Relaxed crystal structures

Co4Ga3Ge (R3), relaxed in r2SCAN:
{"group": "R3", "cell": {"a": 6.539, "c": 7.891}, "sites": [["Co", "3a", 0, 0, 0], ["Co", "9b", 0.0229, 0.263, 0.4865], ["Ga", "9b", 0.1082, 0.7076, 0.917], ["Ge", "3a", 0, 0, 0.705]]}

Co4Ga3Ge (Im-3m), relaxed in r2SCAN:
{"group": "Im-3m", "cell": {"a": 5.723}, "sites": [["Co", "8c", 0.25, 0.25, 0.25], ["Ga", "6b", 0, 0.5, 0.5], ["Ge", "2a", 0, 0, 0]]}

SrCo2As2 (I4/mmm), relaxed in r2SCAN:
{"group": "I4/mmm", "cell": {"a": 3.934, "c": 11.779}, "sites": [["Sr", "2a", 0, 0, 0], ["Co", "4d", 0, 0.5, 0.25], ["As", "4e", 0, 0, 0.3543]]}

Fe2CoAl (Immm), relaxed in r2SCAN:
{"group": "Immm", "cell": {"a": 2.912, "b": 3.996, "c": 8.152}, "sites": [["Fe", "4i", 0, 0, 0.2376], ["Co", "2b", 0, 0.5, 0.5], ["Al", "2d", 0.5, 0, 0.5]]}
